Relaxed structures from a DFT study of Co(PF3) adsorbed on Co(0001)

They can include metastable forms and reference structures, such as a clean host or a free molecule. Learned potentials proposed many of the starting structures, and made any amorphous part.

A slab (Co65F3P, net moment 105.2 μB), relaxed in rev-vdW-DF2 with the first 32 atoms held:
69
Lattice="9.913 0 0 -4.9565 8.5849 0 0 0 25" pbc="T T F"
Co 0 1.431 6
Co 2.478 1.431 6
Co 4.957 1.431 6
Co 7.435 1.431 6
Co -1.239 3.577 6
Co 1.239 3.577 6
Co 3.717 3.577 6
Co 6.196 3.577 6
Co -2.478 5.723 6
Co 0 5.723 6
Co 2.478 5.723 6
Co 4.957 5.723 6
Co -3.717 7.87 6
Co -1.239 7.87 6
Co 1.239 7.87 6
Co 3.717 7.87 6
Co 1.239 0.715 8.001
Co 3.717 0.715 8.001
Co 6.196 0.715 8.001
Co 8.674 0.715 8.001
Co 0 2.862 8.001
Co 2.478 2.862 8.001
Co 4.957 2.862 8.001
Co 7.435 2.862 8.001
Co -1.239 5.008 8.001
Co 1.239 5.008 8.001
Co 3.717 5.008 8.001
Co 6.196 5.008 8.001
Co -2.478 7.154 8.001
Co 0 7.154 8.001
Co 2.478 7.154 8.001
Co 4.957 7.154 8.001
Co 0.001 1.43 10.042
Co 2.481 1.436 10.04
Co 4.966 1.431 10.05
Co 7.432 1.419 10.049
Co -1.239 3.572 10.039
Co 3.722 3.574 10.024
Co 6.198 3.573 10.028
Co -2.474 5.725 10.034
Co 0.009 5.716 10.034
Co 2.474 5.714 10.029
Co 4.957 5.723 10.033
Co -3.711 7.869 10.037
Co -1.235 7.875 10.022
Co 1.24 7.873 10.048
Co 3.728 7.876 10.016
Co 1.241 3.579 10.051
Co 1.241 0.714 11.972
Co 3.704 0.704 11.974
Co 8.682 0.706 11.986
Co 0.001 2.864 11.979
Co 2.477 2.87 11.977
Co 4.938 2.909 12.019
Co 7.445 2.867 11.969
Co -1.243 5.005 11.972
Co 1.242 5.024 12.014
Co 3.724 5.005 11.97
Co 6.2 5.014 11.967
Co -0.038 7.128 11.997
Co 2.532 7.135 11.98
Co -2.479 7.15 11.973
Co 4.969 7.15 11.968
Co 6.22 0.698 12.136
P 5.537 1.889 13.751
Co 1.288 7.621 13.786
F 4.47 1.385 14.834
F 6.56 2.465 14.835
F 1.388 7.062 15.439

A slab (Co65F3P, net moment 105.3 μB), relaxed in rev-vdW-DF2 with the first 32 atoms held:
69
Lattice="9.913 0 0 -4.9565 8.5849 0 0 0 25" pbc="T T F"
Co 0 1.431 6
Co 2.478 1.431 6
Co 4.957 1.431 6
Co 7.435 1.431 6
Co -1.239 3.577 6
Co 1.239 3.577 6
Co 3.717 3.577 6
Co 6.196 3.577 6
Co -2.478 5.723 6
Co 0 5.723 6
Co 2.478 5.723 6
Co 4.957 5.723 6
Co -3.717 7.87 6
Co -1.239 7.87 6
Co 1.239 7.87 6
Co 3.717 7.87 6
Co 1.239 0.715 8.001
Co 3.717 0.715 8.001
Co 6.196 0.715 8.001
Co 8.674 0.715 8.001
Co 0 2.862 8.001
Co 2.478 2.862 8.001
Co 4.957 2.862 8.001
Co 7.435 2.862 8.001
Co -1.239 5.008 8.001
Co 1.239 5.008 8.001
Co 3.717 5.008 8.001
Co 6.196 5.008 8.001
Co -2.478 7.154 8.001
Co 0 7.154 8.001
Co 2.478 7.154 8.001
Co 4.957 7.154 8.001
Co 0.012 1.436 10.029
Co 2.487 1.427 10.038
Co 4.965 1.433 10.033
Co -1.222 3.571 10.029
Co 3.725 3.572 10.049
Co 6.194 3.573 10.032
Co -2.47 5.717 10.037
Co 0.008 5.719 10.038
Co 2.486 5.719 10.049
Co 4.966 5.72 10.039
Co -3.711 7.867 10.036
Co -1.229 7.866 10.034
Co 1.254 7.863 10.033
Co 3.721 7.858 10.032
Co 7.439 1.425 10.057
Co 1.248 3.573 10.051
Co 1.247 0.711 11.978
Co 3.714 0.711 11.974
Co 6.152 0.683 12.025
Co 8.733 0.692 11.983
Co -0.006 2.852 12.006
Co 2.485 2.856 11.986
Co 4.972 2.857 12.002
Co 7.45 2.917 11.983
Co -1.234 5.008 11.979
Co 1.242 5.007 11.985
Co 3.726 5.007 11.984
Co 6.201 5.01 11.979
Co 0 7.145 11.972
Co 4.966 7.149 11.98
Co -2.472 7.151 11.974
Co 2.487 7.16 12.001
Co 7.428 1.42 13.727
P 6.237 0.715 15.355
F 1.012 7.748 15.448
F 4.746 1.221 15.454
F 6.645 0.953 16.866

A slab (Co65F3P, net moment 105.1 μB), relaxed in rev-vdW-DF2 with the first 32 atoms held:
69
Lattice="9.913 0 0 -4.9565 8.5849 0 0 0 25" pbc="T T F"
Co 0 1.431 6
Co 2.478 1.431 6
Co 4.957 1.431 6
Co 7.435 1.431 6
Co -1.239 3.577 6
Co 1.239 3.577 6
Co 3.717 3.577 6
Co 6.196 3.577 6
Co -2.478 5.723 6
Co 0 5.723 6
Co 2.478 5.723 6
Co 4.957 5.723 6
Co -3.717 7.87 6
Co -1.239 7.87 6
Co 1.239 7.87 6
Co 3.717 7.87 6
Co 1.239 0.715 8.001
Co 3.717 0.715 8.001
Co 6.196 0.715 8.001
Co 8.674 0.715 8.001
Co 0 2.862 8.001
Co 2.478 2.862 8.001
Co 4.957 2.862 8.001
Co 7.435 2.862 8.001
Co -1.239 5.008 8.001
Co 1.239 5.008 8.001
Co 3.717 5.008 8.001
Co 6.196 5.008 8.001
Co -2.478 7.154 8.001
Co 0 7.154 8.001
Co 2.478 7.154 8.001
Co 4.957 7.154 8.001
Co 0.006 1.423 10.038
Co 2.482 1.428 10.032
Co 4.962 1.428 10.048
Co 7.441 1.43 10.038
Co -1.237 3.577 10.035
Co 1.246 3.575 10.03
Co 3.728 3.568 10.024
Co 6.195 3.57 10.028
Co -2.474 5.74 10.038
Co 0.006 5.719 10.031
Co 2.479 5.729 10.024
Co 4.955 5.718 10.044
Co -3.697 7.856 10.04
Co -1.239 7.864 10.05
Co 1.245 7.868 10.049
Co 3.716 7.866 10.03
Co 1.234 0.727 11.972
Co 3.729 0.732 11.977
Co 6.206 0.718 11.984
Co 8.674 0.719 11.978
Co 0.003 2.861 11.973
Co 2.473 2.855 11.967
Co 4.956 2.872 12.001
Co 7.441 2.857 11.976
Co -1.229 4.994 11.971
Co 1.233 5.002 11.968
Co 3.657 4.969 11.998
Co 6.242 4.973 11.984
Co 2.491 7.144 12.003
Co 0.024 7.151 11.977
Co 4.952 7.209 11.986
Co -2.454 7.164 12.124
Co 4.926 5.706 13.669
P -2.266 7.272 14.159
F 2.663 0.056 14.96
F -1.058 6.623 14.958
F -3.424 6.563 15.109

A slab (Co65F3P, net moment 105.3 μB), relaxed in rev-vdW-DF2 with the first 32 atoms held:
69
Lattice="9.913 0 0 -4.9565 8.5849 0 0 0 25" pbc="T T F"
Co 0 1.431 6
Co 2.478 1.431 6
Co 4.957 1.431 6
Co 7.435 1.431 6
Co -1.239 3.577 6
Co 1.239 3.577 6
Co 3.717 3.577 6
Co 6.196 3.577 6
Co -2.478 5.723 6
Co 0 5.723 6
Co 2.478 5.723 6
Co 4.957 5.723 6
Co -3.717 7.87 6
Co -1.239 7.87 6
Co 1.239 7.87 6
Co 3.717 7.87 6
Co 1.239 0.715 8.001
Co 3.717 0.715 8.001
Co 6.196 0.715 8.001
Co 8.674 0.715 8.001
Co 0 2.862 8.001
Co 2.478 2.862 8.001
Co 4.957 2.862 8.001
Co 7.435 2.862 8.001
Co -1.239 5.008 8.001
Co 1.239 5.008 8.001
Co 3.717 5.008 8.001
Co 6.196 5.008 8.001
Co -2.478 7.154 8.001
Co 0 7.154 8.001
Co 2.478 7.154 8.001
Co 4.957 7.154 8.001
Co 0.003 1.434 10.032
Co 4.968 1.434 10.032
Co 7.442 1.424 10.039
Co -1.232 3.573 10.049
Co 1.241 3.569 10.033
Co 3.73 3.568 10.033
Co 6.203 3.573 10.049
Co 0.007 5.718 10.038
Co 2.486 5.716 10.034
Co 4.964 5.718 10.039
Co -3.704 7.858 10.029
Co -1.238 7.857 10.029
Co 1.244 7.865 10.036
Co 3.727 7.866 10.037
Co 2.486 1.43 10.058
Co -2.471 5.718 10.051
Co 1.199 0.675 11.984
Co 3.767 0.676 11.982
Co 6.205 0.71 11.98
Co 8.674 0.71 11.98
Co 0.012 2.851 12.002
Co 2.484 2.917 12.024
Co 4.956 2.851 12.002
Co 7.44 2.855 11.984
Co -1.231 5.006 11.986
Co 1.241 5.014 11.973
Co 3.725 5.013 11.973
Co 6.198 5.006 11.986
Co 0.008 7.15 11.978
Co 4.959 7.15 11.979
Co -2.473 7.164 12.006
Co 2.484 7.151 11.975
Co 2.48 1.446 13.727
P 2.436 2.837 15.347
F 1.221 3.84 15.424
F 3.613 3.882 15.453
F 2.425 2.373 16.862

A slab (Co65F3P, net moment 105.2 μB), relaxed in rev-vdW-DF2 with the first 32 atoms held:
69
Lattice="9.913 0 0 -4.9565 8.5849 0 0 0 25" pbc="T T F"
Co 0 1.431 6
Co 2.478 1.431 6
Co 4.957 1.431 6
Co 7.435 1.431 6
Co -1.239 3.577 6
Co 1.239 3.577 6
Co 3.717 3.577 6
Co 6.196 3.577 6
Co -2.478 5.723 6
Co 0 5.723 6
Co 2.478 5.723 6
Co 4.957 5.723 6
Co -3.717 7.87 6
Co -1.239 7.87 6
Co 1.239 7.87 6
Co 3.717 7.87 6
Co 1.239 0.715 8.001
Co 3.717 0.715 8.001
Co 6.196 0.715 8.001
Co 8.674 0.715 8.001
Co 0 2.862 8.001
Co 2.478 2.862 8.001
Co 4.957 2.862 8.001
Co 7.435 2.862 8.001
Co -1.239 5.008 8.001
Co 1.239 5.008 8.001
Co 3.717 5.008 8.001
Co 6.196 5.008 8.001
Co -2.478 7.154 8.001
Co 0 7.154 8.001
Co 2.478 7.154 8.001
Co 4.957 7.154 8.001
Co 0.001 1.44 10.049
Co 2.482 1.431 10.029
Co 4.966 1.43 10.034
Co 7.446 1.42 10.016
Co -1.228 3.577 10.049
Co 3.721 3.574 10.025
Co 6.199 3.586 10.027
Co -2.482 5.72 10.034
Co 0.011 5.717 10.021
Co 2.49 5.718 10.04
Co -3.714 7.872 10.039
Co -1.231 7.865 10.034
Co 1.246 7.864 10.037
Co 3.725 7.87 10.042
Co 1.244 3.569 10.05
Co 4.965 5.722 10.051
Co 1.244 0.705 11.97
Co 3.725 0.711 11.967
Co 6.192 0.707 11.968
Co 8.668 0.713 11.986
Co 7.393 2.825 11.978
Co 2.531 2.853 12.022
Co 4.954 2.858 11.97
Co 1.241 5.027 11.974
Co 3.729 5.004 11.978
Co 6.214 4.997 12.014
Co -1.238 5.057 11.994
Co -2.476 7.16 11.973
Co 0.003 7.157 11.972
Co 2.481 7.154 11.973
Co 4.961 7.152 11.98
Co -0.024 2.852 12.132
P 1.339 2.847 13.752
Co -1.478 3.663 13.782
F 1.328 1.67 14.834
F 1.444 4.021 14.838
F -2.029 3.879 15.426

A slab (Co65F3P, net moment 105.1 μB), relaxed in rev-vdW-DF2 with the first 32 atoms held:
69
Lattice="9.913 0 0 -4.9565 8.5849 0 0 0 25" pbc="T T F"
Co 0 1.431 6
Co 2.478 1.431 6
Co 4.957 1.431 6
Co 7.435 1.431 6
Co -1.239 3.577 6
Co 1.239 3.577 6
Co 3.717 3.577 6
Co 6.196 3.577 6
Co -2.478 5.723 6
Co 0 5.723 6
Co 2.478 5.723 6
Co 4.957 5.723 6
Co -3.717 7.87 6
Co -1.239 7.87 6
Co 1.239 7.87 6
Co 3.717 7.87 6
Co 1.239 0.715 8.001
Co 3.717 0.715 8.001
Co 6.196 0.715 8.001
Co 8.674 0.715 8.001
Co 0 2.862 8.001
Co 2.478 2.862 8.001
Co 4.957 2.862 8.001
Co 7.435 2.862 8.001
Co -1.239 5.008 8.001
Co 1.239 5.008 8.001
Co 3.717 5.008 8.001
Co 6.196 5.008 8.001
Co -2.478 7.154 8.001
Co 0 7.154 8.001
Co 2.478 7.154 8.001
Co 4.957 7.154 8.001
Co 0.006 1.43 10.039
Co 2.484 1.423 10.038
Co 4.96 1.428 10.032
Co 7.44 1.428 10.048
Co -1.24 3.569 10.028
Co 1.24 3.577 10.035
Co 3.724 3.575 10.03
Co 6.206 3.567 10.024
Co -2.48 5.717 10.044
Co 0.004 5.74 10.038
Co 2.483 5.719 10.031
Co 4.957 5.729 10.024
Co -3.719 7.865 10.03
Co -1.219 7.856 10.04
Co 1.239 7.864 10.05
Co 3.722 7.868 10.049
Co 1.239 0.719 11.978
Co 3.712 0.726 11.971
Co 6.207 0.731 11.977
Co 8.684 0.718 11.984
Co 0.006 2.857 11.976
Co 2.481 2.86 11.973
Co 4.95 2.854 11.967
Co 7.434 2.871 12.001
Co -1.193 4.973 11.982
Co 1.249 4.994 11.971
Co 3.711 5.001 11.969
Co 6.133 4.968 11.997
Co 4.969 7.143 12.003
Co -2.483 7.208 11.988
Co 2.501 7.151 11.977
Co 0.023 7.164 12.124
Co -2.51 5.701 13.669
P 0.198 7.279 14.16
F 5.065 0.063 14.958
F 1.426 6.681 14.966
F -0.937 6.526 15.106
